Relaxed crystal structures

HgCTe (Pmma), relaxed in r2SCAN+rVV10:
{"group": "Pmma", "cell": {"a": 7.343, "b": 3.298, "c": 5.092}, "sites": [["Hg", "2a", 0, 0, 0], ["C", "2e", 0.25, 0, 0.2278], ["Te", "2f", 0.25, 0.5, 0.5078]]}

Hg2Cd2ZnTe5 (I-4m2), relaxed in r2SCANh:
{"group": "I-4m2", "cell": {"a": 4.561, "c": 32.446}, "sites": [["Hg", "4e", 0, 0, 0.1986], ["Cd", "4e", 0, 0, 0.4044], ["Zn", "2a", 0, 0, 0], ["Te", "2c", 0, 0.5, 0.25], ["Te", "4f", 0, 0.5, 0.0439], ["Te", "4f", 0, 0.5, 0.6469]]}
